Computed properties of CsGaC2S6 (R-3)

CsGaC2S6 was derived from CsAlC2O6 (R-3; itself a constructed crystal) by replacing O by S, then replacing Al by Ga.

Method
Structure relaxed by r2SCAN in our DFT code. Also run on that structure: the hybrid HSE06 (our DFT code). Relaxed separately: PBEsol (our DFT code).

Computing times, on virtual CPUs of a shared AMD EPYC server
Method | k-points | One run
r2SCAN (our DFT code) | 5×5×5 | 49 s on 1 CPU
PBEsol (our DFT code) | 5×5×5 | 25 s on 1 CPU
mBJ (VASP) | 5×5×5 | not given
TASK (VASP) | 5×5×5 | not given
HSE12s (VASP) | 3×3×3 | not given
HSE06 (our DFT code) | 3×3×3 | 50 s on 1 CPU
One run is the wall time to compute the 10-atom cell from scratch, at fixed geometry with those k-points, plus any analysis of its bands, orbitals and charges, which differs between methods.

The formation energy's elemental references include diamond-cubic C and the S8 molecule.

Structure
The crystal is trigonal (R-3). Its primitive cell in JSON:
{"lattice_angstrom": [[5.8286, 0.0, 0.0], [-2.9143, -5.0477, 0.0], [0.0, 3.3652, -8.5185]], "species": ["C", "C", "S", "S", "S", "S", "S", "S", "Ga", "Cs"], "fractional": [[0.2211, 0.4423, 0.6634], [0.7789, 0.5577, 0.3366], [0.2341, 0.7453, 0.67], [0.7659, 0.2547, 0.33], [0.9247, 0.1588, 0.67], [0.0753, 0.8412, 0.33], [0.5112, 0.4359, 0.67], [0.4888, 0.5641, 0.33], [0.5, 0.0, 0.5], [0.0, 0.0, 0.0]]}

Stability
At 0 K, r2SCAN finds no imaginary vibration at the zone centre.

Properties
Band gap (eV): r2SCAN gives 0.87, HSE06 gives 1.46, PBEsol gives 0.68
Formation energy (eV/atom): r2SCAN gives −0.242, PBEsol gives −0.169
Volume per atom (Å³): r2SCAN gives 25.06, PBEsol gives 24.17
Bulk modulus (GPa): PBEsol gives 26
Harmonic-mean electron mass (m_e): PBEsol gives 0.602

In r2SCAN the gap is indirect; the valence edge is mainly S p; the conduction edge is mainly S p and C p. mBJ in the program VASP disagrees on the harmonic-mean electron mass, giving 0.909 m_e.